Relaxed surfaces of Sr2MgWO6 (I4/m)

Miller indices refer to the conventional cell with roughly a = 5.6 Å, c = 8.0 Å. A slab's termination, or an adsorbate's site, needn't be the most stable one. Unless it was free, the lattice is the bulk crystal's, which may come from another functional.

A (110) slab (3 Mg, 18 O, 6 Sr and 3 W atoms), relaxed in r2SCAN+rVV10 with the first 10 atoms held:
30
Lattice="5.5849 0 0 -0.0687 5.5844 0 0 0 25.5571" pbc="T T F"
O 4.089 4.14 11.625
Mg 0 0 11.902
O 4.123 1.444 11.902
W 2.758 2.792 11.902
O 1.393 4.141 11.902
O 1.427 1.444 12.179
O 2.953 2.99 13.796
Sr 2.792 0 13.864
Sr -0.034 2.792 13.864
O 5.321 5.387 13.932
O 1.291 1.307 7.652
O 4.233 1.314 8.043
Mg 2.746 2.78 7.962
O 1.262 4.249 8.043
W 0.046 0.046 8.135
O 4.214 4.266 8.132
O 0.218 0.221 9.931
Sr 5.537 2.829 9.858
Sr 2.761 5.572 9.858
O 2.567 2.599 9.99
O 1.33 1.346 15.6
O 4.228 1.354 15.816
O 1.301 4.245 15.816
W 5.502 5.57 15.835
Mg 2.771 2.805 15.92
O 4.184 4.236 16.079
Sr 2.752 0.143 17.652
Sr 0.109 2.753 17.652
O 0.147 0.149 17.751
O 2.533 2.565 17.931

A (110) slab (5 Mg, 30 O, 10 Sr and 5 W atoms), relaxed in r2SCAN+rVV10 with the first 20 atoms held:
50
Lattice="5.5849 0 0 -0.0687 5.5844 0 0 0 33.4065" pbc="T T F"
O 2.953 2.99 13.796
Sr 2.792 0 13.864
Sr -0.034 2.792 13.864
O 5.321 5.387 13.932
O 1.331 1.348 15.549
W 0 0 15.827
O 4.22 1.348 15.827
Mg 2.758 2.792 15.827
O 1.296 4.236 15.827
O 4.185 4.237 16.104
O 0.195 0.197 17.721
Sr 2.792 0 17.789
Sr -0.034 2.792 17.789
O 2.563 2.595 17.857
O 4.089 4.14 19.474
Mg 0 0 19.751
O 4.123 1.444 19.751
W 2.758 2.792 19.751
O 1.393 4.141 19.751
O 1.427 1.444 20.029
O 1.285 1.3 7.667
Mg 2.739 2.773 7.969
O 4.227 1.308 8.059
O 1.256 4.243 8.059
O 4.209 4.261 8.147
W 0.041 0.042 8.157
Sr 5.531 2.825 9.865
Sr 2.757 5.566 9.865
O 0.215 0.217 9.952
O 2.555 2.587 9.995
O 4.088 4.139 11.601
O 4.122 1.444 11.905
W 2.753 2.787 11.896
O 1.393 4.139 11.905
Mg 5.512 5.581 11.954
O 1.427 1.445 12.191
O 2.945 2.982 21.647
Sr 2.787 0 21.696
Sr -0.034 2.787 21.696
O 5.333 5.399 21.775
O 1.332 1.348 23.445
O 4.23 1.355 23.659
O 1.303 4.246 23.659
W 5.503 5.571 23.68
Mg 2.772 2.806 23.766
O 4.186 4.237 23.915
Sr 2.753 0.144 25.492
Sr 0.11 2.754 25.492
O 0.148 0.15 25.594
O 2.537 2.568 25.773
